Relaxed structures from a DFT study of these cases:
- butanethiol adsorbed on bare amorphous HfO2
- the reaction BuSH → SBu* + H* (by S-H scission; BuSH = butanethiol) on bare amorphous HfO2

They can include metastable forms and reference structures, such as a clean host or a free molecule. Learned potentials proposed many of the starting structures, and made any amorphous part.

A slab (C4H16Hf28O59S), relaxed in r2SCAN+rVV10 with the first 49 atoms held:
108
Lattice="11.0452 0 0 -0.3012 10.8186 0 0 0 32.5" pbc="T T F"
H 3.936 6.808 6
O 4.146 7.474 6.655
H 0.503 1.544 7.021
H 2.618 3.776 7.006
O 1.034 0.885 7.479
O 1.971 3.436 7.627
H 6.892 8.544 7.691
O 1.544 9.102 7.87
O 9.528 8.735 8.066
Hf 3.057 7.979 8.209
H 4.377 10.627 8.22
O 2.018 6.307 8.3
O 4.565 9.685 8.312
O 6.901 8.256 8.61
Hf -0.088 9.996 8.558
O 10.165 4.413 8.75
Hf 2.333 1.742 8.914
O 4.261 1.958 8.916
Hf 1.026 4.792 8.981
H 6.879 6.044 8.958
O 9.872 0.572 9.287
O 6.962 5.309 9.578
O 7.57 2.533 9.751
Hf 8.725 8.243 9.782
O 1.72 0.124 9.932
Hf 5.617 9.168 10.042
O 1.548 3.061 10.13
Hf 8.717 4.309 10.109
O 3.958 7.954 10.117
Hf 5.618 2.347 10.356
O 9.403 6.454 10.39
O 10.53 9.066 10.431
O 5.564 0.263 10.567
Hf 8.797 1.012 10.78
O 7.66 9.826 10.836
O 0.983 5.385 10.872
O 5.046 4.194 10.951
O 6.887 7.56 10.973
O 9.74 2.813 11.216
Hf 6.206 5.764 11.69
O 1.466 8.172 11.661
Hf 0.732 10.249 11.7
Hf -0.152 6.857 11.828
Hf 0.517 3.438 11.92
O 7.726 4.499 11.956
O 4.279 2.08 12.061
O 6.846 1.814 12.203
Hf 3.387 7.977 12.179
O 5.192 9.052 12.168
O 9.949 0.192 12.288
O 4.153 6.13 12.334
O 0.999 1.501 12.383
O 2.821 10.18 12.521
Hf 5.118 0.287 12.635
O 10.304 5.052 12.603
Hf 3.984 3.961 12.726
O 9.414 8.086 12.834
Hf 7.378 8.721 12.753
O 2.012 4.161 13.173
O 6.752 6.89 13.416
Hf 7.425 3.096 13.642
O 5.736 4.423 13.638
O 6.659 10.447 13.579
O 0.466 9.935 13.75
O 0.483 6.832 13.937
Hf 10.749 1.042 14.03
O -0.067 3.131 14.19
O 3.062 8.118 14.272
O 8.754 1.663 14.404
O 4.424 0.303 14.508
O 3.775 2.936 14.543
Hf 10.354 5.142 14.59
O 8.371 4.699 14.69
Hf 10.239 8.567 14.792
O 7.907 8.667 14.929
Hf 2.302 10.148 14.861
Hf 1.907 3.316 15.04
O 1.549 1.267 15.134
O 6.285 2.448 15.191
Hf 7.544 6.51 15.201
Hf 7.638 10.782 15.269
Hf 2.035 6.808 15.399
O 9.665 10.449 15.438
O 3.389 5.275 15.493
O 9.543 6.778 15.637
Hf 5.068 4.133 15.77
O 0.889 4.966 15.843
O 0.971 8.573 15.854
Hf 4.911 1.035 16.317
O 6.253 5.673 16.354
O 6.628 0.126 16.7
O 3.136 10.509 16.677
O 4.476 2.821 17.13
H 5.511 8.134 17.199
H 8.057 8.445 17.534
H 2.903 8.937 17.513
S 2.626 7.622 17.874
H 4.456 6.128 18.206
C 5.361 8.086 18.283
C 4.231 7.123 18.591
C 7.843 8.517 18.606
H 5.089 9.099 18.595
H 6.849 6.607 18.736
H 7.655 9.571 18.819
C 6.646 7.654 18.983
H 8.745 8.209 19.137
H 4.07 7.042 19.668
H 6.494 7.696 20.067

A slab (C4H16Hf28O59S), relaxed in r2SCAN+rVV10 with the first 49 atoms held:
108
Lattice="11.0452 0 0 -0.3012 10.8186 0 0 0 32.5" pbc="T T F"
H 3.936 6.808 6
O 4.146 7.474 6.655
H 0.503 1.544 7.021
H 2.618 3.776 7.006
O 1.034 0.885 7.479
O 1.971 3.436 7.627
H 6.892 8.544 7.691
O 1.544 9.102 7.87
O 9.528 8.735 8.066
Hf 3.057 7.979 8.209
H 4.377 10.627 8.22
O 2.018 6.307 8.3
O 4.565 9.685 8.312
O 6.901 8.256 8.61
Hf -0.088 9.996 8.558
O 10.165 4.413 8.75
Hf 2.333 1.742 8.914
O 4.261 1.958 8.916
Hf 1.026 4.792 8.981
H 6.879 6.044 8.958
O 9.872 0.572 9.287
O 6.962 5.309 9.578
O 7.57 2.533 9.751
Hf 8.725 8.243 9.782
O 1.72 0.124 9.932
Hf 5.617 9.168 10.042
O 1.548 3.061 10.13
Hf 8.717 4.309 10.109
O 3.958 7.954 10.117
Hf 5.618 2.347 10.356
O 9.403 6.454 10.39
O 10.53 9.066 10.431
O 5.564 0.263 10.567
Hf 8.797 1.012 10.78
O 7.66 9.826 10.836
O 0.983 5.385 10.872
O 5.046 4.194 10.951
O 6.887 7.56 10.973
O 9.74 2.813 11.216
Hf 6.206 5.764 11.69
O 1.466 8.172 11.661
Hf 0.732 10.249 11.7
Hf -0.152 6.857 11.828
Hf 0.517 3.438 11.92
O 7.726 4.499 11.956
O 4.279 2.08 12.061
O 6.846 1.814 12.203
Hf 3.387 7.977 12.179
O 5.192 9.052 12.168
O 9.937 0.162 12.288
O 4.139 6.124 12.342
O 0.971 1.491 12.358
O 2.825 10.201 12.494
Hf 5.107 0.279 12.631
O 10.294 5.044 12.591
Hf 3.971 3.95 12.749
Hf 7.381 8.724 12.747
O 9.419 8.076 12.854
O 2.005 4.153 13.193
O 6.752 6.898 13.413
Hf 7.413 3.095 13.643
O 6.666 10.437 13.581
O 5.721 4.436 13.655
O 0.479 9.891 13.765
O 0.49 6.828 13.889
Hf 10.731 1.023 14.003
O 10.957 3.111 14.216
O 3.063 8.148 14.252
O 8.745 1.651 14.403
O 4.46 0.268 14.518
O 3.752 2.971 14.636
Hf 10.331 5.113 14.57
O 8.356 4.689 14.706
Hf 10.246 8.564 14.801
O 7.934 8.666 14.943
Hf 2.331 10.194 14.903
O 1.531 1.22 15.034
Hf 1.863 3.263 15.133
O 6.276 2.461 15.17
Hf 7.556 6.528 15.196
Hf 1.983 6.805 15.283
Hf 7.643 10.771 15.271
O 9.683 10.443 15.452
O 3.414 5.387 15.618
O 9.563 6.767 15.622
Hf 5.063 4.225 15.814
O 0.873 5.01 15.793
O 1.022 8.467 15.93
Hf 4.969 1.124 16.302
O 6.272 5.745 16.372
O 6.639 0.129 16.696
O 3.043 10.784 16.684
H 10.775 1.689 16.908
H 8.4 2.672 17.171
O 4.655 2.887 17.203
H 2.325 1.428 17.575
H 10.316 4.114 17.69
S 1.766 2.657 17.802
C 0.02 2.098 17.878
C 8.677 2.812 18.224
C 10.144 3.225 18.309
H 7.852 4.812 18.387
H -0.014 1.274 18.593
H 8.542 1.838 18.71
H 6.706 3.537 18.784
C 7.752 3.836 18.867
H 10.389 3.521 19.334
H 7.988 3.958 19.926

A slab (C4H16Hf28O59S), relaxed in r2SCAN+rVV10 with the first 49 atoms held:
108
Lattice="11.0452 0 0 -0.3012 10.8186 0 0 0 32.5" pbc="T T F"
H 3.936 6.808 6
O 4.146 7.474 6.655
H 0.503 1.544 7.021
H 2.618 3.776 7.006
O 1.034 0.885 7.479
O 1.971 3.436 7.627
H 6.892 8.544 7.691
O 1.544 9.102 7.87
O 9.528 8.735 8.066
Hf 3.057 7.979 8.209
H 4.377 10.627 8.22
O 2.018 6.307 8.3
O 4.565 9.685 8.312
O 6.901 8.256 8.61
Hf -0.088 9.996 8.558
O 10.165 4.413 8.75
Hf 2.333 1.742 8.914
O 4.261 1.958 8.916
Hf 1.026 4.792 8.981
H 6.879 6.044 8.958
O 9.872 0.572 9.287
O 6.962 5.309 9.578
O 7.57 2.533 9.751
Hf 8.725 8.243 9.782
O 1.72 0.124 9.932
Hf 5.617 9.168 10.042
O 1.548 3.061 10.13
Hf 8.717 4.309 10.109
O 3.958 7.954 10.117
Hf 5.618 2.347 10.356
O 9.403 6.454 10.39
O 10.53 9.066 10.431
O 5.564 0.263 10.567
Hf 8.797 1.012 10.78
O 7.66 9.826 10.836
O 0.983 5.385 10.872
O 5.046 4.194 10.951
O 6.887 7.56 10.973
O 9.74 2.813 11.216
Hf 6.206 5.764 11.69
O 1.466 8.172 11.661
Hf 0.732 10.249 11.7
Hf -0.152 6.857 11.828
Hf 0.517 3.438 11.92
O 7.726 4.499 11.956
O 4.279 2.08 12.061
O 6.846 1.814 12.203
Hf 3.387 7.977 12.179
O 5.192 9.052 12.168
O 9.951 0.192 12.285
O 4.154 6.13 12.333
O 0.999 1.501 12.382
O 2.819 10.18 12.525
Hf 5.123 0.289 12.635
O 10.307 5.053 12.6
Hf 3.984 3.962 12.728
O 9.41 8.083 12.835
Hf 7.377 8.716 12.755
O 2.012 4.16 13.175
O 6.752 6.887 13.419
Hf 7.427 3.096 13.642
O 5.737 4.418 13.64
O 6.663 10.445 13.577
O 0.463 9.935 13.747
O 0.487 6.834 13.937
Hf 10.746 1.043 14.028
O -0.065 3.133 14.19
O 3.058 8.121 14.279
O 8.755 1.663 14.401
O 4.425 0.298 14.506
O 3.773 2.937 14.544
Hf 10.367 5.145 14.587
O 8.388 4.695 14.671
Hf 10.237 8.567 14.792
Hf 2.298 10.149 14.847
O 7.905 8.665 14.94
Hf 1.906 3.311 15.04
O 1.544 1.268 15.13
O 6.285 2.432 15.188
Hf 7.56 6.498 15.2
Hf 7.637 10.784 15.269
Hf 2.036 6.818 15.421
O 9.662 10.452 15.436
O 3.412 5.299 15.499
O 9.55 6.774 15.64
Hf 5.07 4.128 15.774
O 0.903 4.97 15.845
O 0.954 8.575 15.854
Hf 4.911 1.033 16.314
O 6.31 5.614 16.355
O 6.623 0.108 16.702
O 3.117 10.523 16.668
H 4.978 7.771 16.852
O 4.477 2.813 17.128
H 2.799 9.018 17.479
H 7.117 8.513 17.714
C 4.637 7.542 17.863
S 2.82 7.677 17.854
H 4.869 6.496 18.052
H 5.022 9.49 18.678
C 6.831 8.328 18.758
C 5.313 8.453 18.868
H 7.13 7.301 18.992
H 7.305 10.34 19.38
H 8.646 9.204 19.568
C 7.564 9.315 19.653
H 4.986 8.206 19.883
H 7.296 9.167 20.702

A slab (C4H16Hf28O59S), relaxed in r2SCAN+rVV10 with the first 49 atoms held:
108
Lattice="11.0452 0 0 -0.3012 10.8186 0 0 0 32.5" pbc="T T F"
H 3.936 6.808 6
O 4.146 7.474 6.655
H 0.503 1.544 7.021
H 2.618 3.776 7.006
O 1.034 0.885 7.479
O 1.971 3.436 7.627
H 6.892 8.544 7.691
O 1.544 9.102 7.87
O 9.528 8.735 8.066
Hf 3.057 7.979 8.209
H 4.377 10.627 8.22
O 2.018 6.307 8.3
O 4.565 9.685 8.312
O 6.901 8.256 8.61
Hf -0.088 9.996 8.558
O 10.165 4.413 8.75
Hf 2.333 1.742 8.914
O 4.261 1.958 8.916
Hf 1.026 4.792 8.981
H 6.879 6.044 8.958
O 9.872 0.572 9.287
O 6.962 5.309 9.578
O 7.57 2.533 9.751
Hf 8.725 8.243 9.782
O 1.72 0.124 9.932
Hf 5.617 9.168 10.042
O 1.548 3.061 10.13
Hf 8.717 4.309 10.109
O 3.958 7.954 10.117
Hf 5.618 2.347 10.356
O 9.403 6.454 10.39
O 10.53 9.066 10.431
O 5.564 0.263 10.567
Hf 8.797 1.012 10.78
O 7.66 9.826 10.836
O 0.983 5.385 10.872
O 5.046 4.194 10.951
O 6.887 7.56 10.973
O 9.74 2.813 11.216
Hf 6.206 5.764 11.69
O 1.466 8.172 11.661
Hf 0.732 10.249 11.7
Hf -0.152 6.857 11.828
Hf 0.517 3.438 11.92
O 7.726 4.499 11.956
O 4.279 2.08 12.061
O 6.846 1.814 12.203
Hf 3.387 7.977 12.179
O 5.192 9.052 12.168
O 9.966 0.19 12.283
O 4.158 6.13 12.336
O 1.014 1.503 12.382
O 2.827 10.173 12.512
Hf 5.108 0.287 12.633
O 10.278 5.047 12.584
Hf 3.967 3.959 12.712
O 9.428 8.094 12.817
Hf 7.372 8.713 12.761
O 1.999 4.19 13.172
O 6.764 6.889 13.461
Hf 7.408 3.107 13.641
O 5.711 4.394 13.638
O 6.652 10.456 13.565
O 0.477 9.929 13.765
O 0.493 6.802 13.896
Hf 10.764 1.049 14.025
O -0.069 3.133 14.167
O 3.047 8.101 14.284
O 8.772 1.695 14.375
O 4.425 0.279 14.517
O 3.742 2.924 14.516
Hf 10.289 5.118 14.565
O 8.327 4.705 14.74
Hf 10.21 8.591 14.765
O 7.944 8.724 14.885
Hf 2.311 10.147 14.896
Hf 1.888 3.334 15.038
O 1.541 1.275 15.141
Hf 7.939 0.019 15.233
O 6.283 2.369 15.178
Hf 7.518 6.566 15.31
Hf 1.94 6.79 15.335
O 9.66 10.477 15.436
O 3.315 5.23 15.546
O 9.553 6.788 15.575
Hf 5.023 4.079 15.756
O 0.816 4.964 15.839
O 0.949 8.499 15.875
Hf 4.923 0.974 16.34
O 6.203 5.577 16.333
O 6.652 0.037 16.717
O 3.119 10.516 16.681
O 4.48 2.759 17.132
H 4.986 7.639 17.226
H 2.761 7.823 17.231
H 7.058 9.062 17.582
H 1.827 6.348 17.813
S 7.655 7.873 17.859
C 2.511 7.167 18.08
H 4.047 5.667 18.326
C 4.943 7.611 18.319
H 4.72 8.632 18.645
H 6.418 6.093 18.744
C 3.81 6.666 18.699
H 1.945 7.847 18.718
C 6.294 7.172 18.847
H 3.708 6.582 19.785
H 6.447 7.453 19.89

A slab (C4H16Hf28O59S), relaxed in r2SCAN+rVV10 with the first 49 atoms held:
108
Lattice="11.0452 0 0 -0.3012 10.8186 0 0 0 32.5" pbc="T T F"
H 3.936 6.808 6
O 4.146 7.474 6.655
H 0.503 1.544 7.021
H 2.618 3.776 7.006
O 1.034 0.885 7.479
O 1.971 3.436 7.627
H 6.892 8.544 7.691
O 1.544 9.102 7.87
O 9.528 8.735 8.066
Hf 3.057 7.979 8.209
H 4.377 10.627 8.22
O 2.018 6.307 8.3
O 4.565 9.685 8.312
O 6.901 8.256 8.61
Hf -0.088 9.996 8.558
O 10.165 4.413 8.75
Hf 2.333 1.742 8.914
O 4.261 1.958 8.916
Hf 1.026 4.792 8.981
H 6.879 6.044 8.958
O 9.872 0.572 9.287
O 6.962 5.309 9.578
O 7.57 2.533 9.751
Hf 8.725 8.243 9.782
O 1.72 0.124 9.932
Hf 5.617 9.168 10.042
O 1.548 3.061 10.13
Hf 8.717 4.309 10.109
O 3.958 7.954 10.117
Hf 5.618 2.347 10.356
O 9.403 6.454 10.39
O 10.53 9.066 10.431
O 5.564 0.263 10.567
Hf 8.797 1.012 10.78
O 7.66 9.826 10.836
O 0.983 5.385 10.872
O 5.046 4.194 10.951
O 6.887 7.56 10.973
O 9.74 2.813 11.216
Hf 6.206 5.764 11.69
O 1.466 8.172 11.661
Hf 0.732 10.249 11.7
Hf -0.152 6.857 11.828
Hf 0.517 3.438 11.92
O 7.726 4.499 11.956
O 4.279 2.08 12.061
O 6.846 1.814 12.203
Hf 3.387 7.977 12.179
O 5.192 9.052 12.168
O 9.949 0.19 12.288
O 4.152 6.129 12.333
O 0.997 1.501 12.382
O 2.825 10.184 12.504
Hf 5.106 0.283 12.634
O 10.301 5.053 12.603
Hf 3.987 3.959 12.73
O 9.416 8.087 12.842
Hf 7.376 8.723 12.752
O 2.013 4.159 13.169
O 6.755 6.892 13.416
Hf 7.425 3.095 13.642
O 5.738 4.425 13.636
O 6.663 10.445 13.578
O 0.469 9.934 13.758
O 0.48 6.827 13.929
Hf 10.747 1.042 14.03
O -0.071 3.134 14.186
O 3.068 8.122 14.269
O 8.752 1.662 14.409
O 4.441 0.278 14.515
O 3.779 2.919 14.544
Hf 10.343 5.136 14.59
O 8.363 4.703 14.698
Hf 10.237 8.57 14.79
O 7.912 8.667 14.941
Hf 2.308 10.162 14.894
Hf 1.91 3.319 15.034
O 1.537 1.275 15.129
O 6.288 2.463 15.198
Hf 7.538 6.521 15.207
Hf 7.632 10.78 15.272
Hf 2.025 6.806 15.359
O 9.666 10.448 15.447
O 3.374 5.256 15.451
O 9.547 6.78 15.647
Hf 5.071 4.146 15.769
O 0.881 4.966 15.847
O 0.987 8.548 15.863
Hf 4.902 1.05 16.321
O 6.23 5.706 16.352
O 6.621 0.127 16.698
O 3.087 10.597 16.68
O 4.475 2.845 17.133
H 0.224 6.96 17.826
S 3.039 7.3 17.828
H 1.69 9.15 18.142
H 10.275 9.185 18.093
H 2.84 6.078 18.36
C 1.735 8.22 18.712
C 0.387 7.51 18.756
H 9.336 7.929 18.89
C 10.274 8.49 18.941
H 0.388 6.769 19.563
H 2.126 8.441 19.704
C 10.33 9.275 20.246
H 0.173 9.908 20.297
H 9.461 9.926 20.348
H 10.348 8.603 21.107

A slab (C4H16Hf28O59S), relaxed in r2SCAN+rVV10 with the first 49 atoms held:
108
Lattice="11.0452 0 0 -0.3012 10.8186 0 0 0 32.5" pbc="T T F"
H 3.936 6.808 6
O 4.146 7.474 6.655
H 0.503 1.544 7.021
H 2.618 3.776 7.006
O 1.034 0.885 7.479
O 1.971 3.436 7.627
H 6.892 8.544 7.691
O 1.544 9.102 7.87
O 9.528 8.735 8.066
Hf 3.057 7.979 8.209
H 4.377 10.627 8.22
O 2.018 6.307 8.3
O 4.565 9.685 8.312
O 6.901 8.256 8.61
Hf -0.088 9.996 8.558
O 10.165 4.413 8.75
Hf 2.333 1.742 8.914
O 4.261 1.958 8.916
Hf 1.026 4.792 8.981
H 6.879 6.044 8.958
O 9.872 0.572 9.287
O 6.962 5.309 9.578
O 7.57 2.533 9.751
Hf 8.725 8.243 9.782
O 1.72 0.124 9.932
Hf 5.617 9.168 10.042
O 1.548 3.061 10.13
Hf 8.717 4.309 10.109
O 3.958 7.954 10.117
Hf 5.618 2.347 10.356
O 9.403 6.454 10.39
O 10.53 9.066 10.431
O 5.564 0.263 10.567
Hf 8.797 1.012 10.78
O 7.66 9.826 10.836
O 0.983 5.385 10.872
O 5.046 4.194 10.951
O 6.887 7.56 10.973
O 9.74 2.813 11.216
Hf 6.206 5.764 11.69
O 1.466 8.172 11.661
Hf 0.732 10.249 11.7
Hf -0.152 6.857 11.828
Hf 0.517 3.438 11.92
O 7.726 4.499 11.956
O 4.279 2.08 12.061
O 6.846 1.814 12.203
Hf 3.387 7.977 12.179
O 5.192 9.052 12.168
O 9.95 0.192 12.286
O 4.154 6.13 12.334
O 1 1.501 12.382
O 2.822 10.179 12.524
Hf 5.121 0.288 12.635
O 10.304 5.053 12.603
Hf 3.985 3.961 12.728
O 9.413 8.086 12.835
Hf 7.379 8.72 12.751
O 2.013 4.159 13.172
O 6.753 6.891 13.412
Hf 7.427 3.095 13.643
O 5.738 4.423 13.642
O 6.663 10.446 13.578
O 0.466 9.935 13.747
O 0.483 6.832 13.938
Hf 10.75 1.042 14.029
O -0.066 3.132 14.188
O 3.061 8.116 14.274
O 8.755 1.662 14.402
O 4.428 0.307 14.507
O 3.777 2.939 14.545
Hf 10.356 5.142 14.59
O 8.373 4.697 14.689
Hf 10.24 8.566 14.793
O 7.907 8.664 14.938
Hf 2.303 10.146 14.853
Hf 1.907 3.314 15.038
O 1.549 1.268 15.132
O 6.288 2.446 15.195
Hf 7.547 6.511 15.195
Hf 7.64 10.78 15.268
Hf 2.035 6.808 15.408
O 9.666 10.449 15.435
O 3.392 5.278 15.496
O 9.545 6.777 15.639
Hf 5.069 4.133 15.774
O 0.892 4.964 15.844
O 0.969 8.578 15.849
Hf 4.917 1.025 16.32
O 6.251 5.687 16.35
O 6.63 0.11 16.701
O 3.138 10.504 16.671
O 4.481 2.813 17.131
H 2.925 8.942 17.475
H 4.965 7.054 17.72
S 2.626 7.641 17.873
H 3.71 5.005 18.47
C 4.239 7.094 18.53
H 6.147 5.165 18.951
C 4.092 5.735 19.194
H 4.546 7.853 19.252
H 4.882 3.139 19.721
C 5.415 5.23 19.762
H 3.344 5.794 19.992
C 5.262 3.873 20.435
H 5.806 5.964 20.475
H 6.216 3.511 20.822
H 4.561 3.927 21.272

A slab (H6Hf28O59), relaxed in r2SCAN+rVV10 with the first 49 atoms held:
93
Lattice="11.0452 0 0 -0.3012 10.8186 0 0 0 32.5" pbc="T T F"
H 3.936 6.808 6
O 4.147 7.473 6.655
H 0.503 1.544 7.021
H 2.618 3.776 7.005
O 1.034 0.885 7.479
O 1.971 3.436 7.627
H 6.892 8.544 7.691
O 1.544 9.102 7.869
O 9.528 8.735 8.066
Hf 3.057 7.979 8.209
H 4.377 10.627 8.22
O 2.018 6.307 8.3
O 4.565 9.685 8.312
O 6.901 8.257 8.61
Hf -0.088 9.996 8.559
O 10.165 4.413 8.75
Hf 2.333 1.742 8.914
O 4.261 1.958 8.916
Hf 1.026 4.792 8.981
H 6.879 6.044 8.958
O 9.872 0.572 9.287
O 6.962 5.309 9.578
O 7.571 2.533 9.751
Hf 8.725 8.243 9.782
O 1.72 0.124 9.932
Hf 5.617 9.168 10.042
O 1.548 3.061 10.13
Hf 8.717 4.309 10.109
O 3.958 7.954 10.117
Hf 5.618 2.347 10.356
O 9.403 6.454 10.389
O 10.53 9.066 10.431
O 5.564 0.263 10.567
Hf 8.797 1.012 10.78
O 7.66 9.826 10.836
O 0.983 5.385 10.872
O 5.046 4.194 10.951
O 6.887 7.56 10.973
O 9.74 2.813 11.216
Hf 6.206 5.764 11.69
O 1.466 8.172 11.661
Hf 0.733 10.249 11.7
Hf -0.152 6.857 11.828
Hf 0.517 3.438 11.92
O 7.726 4.499 11.956
O 4.279 2.079 12.061
O 6.846 1.814 12.203
Hf 3.387 7.977 12.179
O 5.192 9.052 12.168
O 9.957 0.18 12.289
O 4.141 6.128 12.337
O 0.999 1.498 12.382
O 2.832 10.187 12.489
Hf 5.104 0.28 12.63
O 10.293 5.05 12.595
Hf 3.98 3.96 12.727
Hf 7.379 8.725 12.752
O 9.425 8.085 12.854
O 2.004 4.174 13.183
O 6.751 6.898 13.415
O 5.725 4.438 13.636
O 6.656 10.437 13.586
Hf 7.404 3.09 13.654
O 0.485 9.911 13.782
O 0.495 6.809 13.896
Hf 10.749 1.032 14.032
O -0.079 3.122 14.178
O 3.054 8.139 14.265
O 8.749 1.655 14.407
O 4.43 0.324 14.509
O 3.765 2.969 14.556
Hf 10.316 5.108 14.578
O 8.346 4.689 14.701
Hf 10.235 8.568 14.809
O 7.924 8.665 14.944
Hf 2.338 10.184 14.91
O 1.539 1.279 15.126
Hf 1.895 3.321 15.05
O 6.268 2.476 15.2
Hf 7.536 6.521 15.204
Hf 1.964 6.803 15.289
Hf 7.639 10.776 15.277
O 9.676 10.442 15.451
O 3.353 5.309 15.561
O 9.549 6.765 15.612
Hf 5.044 4.178 15.799
O 0.853 4.963 15.828
O 0.99 8.444 15.934
Hf 4.919 1.069 16.335
O 6.237 5.717 16.356
O 6.633 0.134 16.695
O 3.105 10.614 16.67
O 4.482 2.853 17.143

A slab (C4H16Hf28O59S), relaxed in r2SCAN+rVV10 with the first 49 atoms held:
108
Lattice="11.0452 0 0 -0.3012 10.8186 0 0 0 32.5" pbc="T T F"
H 3.936 6.808 6
O 4.146 7.474 6.655
H 0.503 1.544 7.021
H 2.618 3.776 7.005
O 1.034 0.885 7.479
O 1.971 3.436 7.627
H 6.892 8.544 7.691
O 1.544 9.102 7.87
O 9.528 8.735 8.066
Hf 3.057 7.979 8.209
H 4.377 10.627 8.22
O 2.018 6.307 8.3
O 4.565 9.685 8.312
O 6.901 8.256 8.61
Hf -0.088 9.996 8.558
O 10.165 4.413 8.75
Hf 2.333 1.742 8.914
O 4.261 1.958 8.916
Hf 1.026 4.792 8.981
H 6.879 6.044 8.958
O 9.872 0.572 9.287
O 6.962 5.309 9.578
O 7.57 2.533 9.751
Hf 8.725 8.243 9.782
O 1.72 0.124 9.932
Hf 5.617 9.168 10.042
O 1.548 3.061 10.13
Hf 8.717 4.309 10.109
O 3.958 7.954 10.117
Hf 5.618 2.347 10.356
O 9.403 6.454 10.39
O 10.53 9.066 10.431
O 5.564 0.263 10.567
Hf 8.797 1.012 10.78
O 7.66 9.826 10.836
O 0.983 5.385 10.872
O 5.046 4.194 10.951
O 6.887 7.56 10.973
O 9.74 2.813 11.216
Hf 6.206 5.764 11.69
O 1.466 8.172 11.661
Hf 0.732 10.249 11.7
Hf -0.152 6.857 11.828
Hf 0.517 3.438 11.92
O 7.726 4.499 11.956
O 4.279 2.08 12.061
O 6.846 1.814 12.203
Hf 3.387 7.977 12.179
O 5.192 9.052 12.168
O 9.947 0.195 12.284
O 4.164 6.131 12.33
O 1.001 1.496 12.376
Hf 5.138 0.294 12.649
O 10.313 5.051 12.605
O 2.812 10.182 12.551
Hf 3.997 3.959 12.738
O 9.409 8.09 12.824
Hf 7.384 8.717 12.752
O 2.029 4.13 13.163
O 6.765 6.887 13.417
Hf 7.458 3.115 13.624
O 5.756 4.419 13.641
O 6.668 10.448 13.584
O 0.462 9.938 13.721
O 0.468 6.852 13.949
Hf 10.751 1.047 14.024
O -0.063 3.13 14.176
O 3.056 8.125 14.261
O 8.755 1.663 14.399
O 4.422 0.274 14.53
O 3.798 2.918 14.569
Hf 10.391 5.162 14.596
O 8.399 4.709 14.678
Hf 10.26 8.553 14.792
Hf 2.278 10.077 14.767
O 7.921 8.668 14.932
Hf 1.91 3.283 15.024
O 1.55 1.251 15.123
O 6.301 2.46 15.18
Hf 7.578 6.524 15.204
Hf 7.668 10.771 15.268
O 3.45 5.312 15.416
O 9.685 10.452 15.425
Hf 2.09 6.803 15.509
O 9.568 6.781 15.659
Hf 5.089 4.196 15.765
O 0.936 4.942 15.829
O 0.989 8.654 15.806
Hf 5.007 1.148 16.25
O 6.301 5.68 16.354
O 6.66 0.18 16.697
O 3.147 10.557 16.701
O 4.54 2.869 17.135
H 5.479 7.981 17.337
H 2.975 9.881 17.385
H 7.957 8.155 17.627
S 2.612 7.566 17.816
H 4.359 5.898 18.114
C 5.297 7.823 18.407
C 4.127 6.866 18.561
C 7.778 8.181 18.711
H 6.75 6.29 18.794
H 5.022 8.804 18.811
H 7.62 9.23 18.97
C 6.572 7.329 19.082
H 8.693 7.838 19.195
H 3.905 6.692 19.617
H 6.437 7.337 20.168
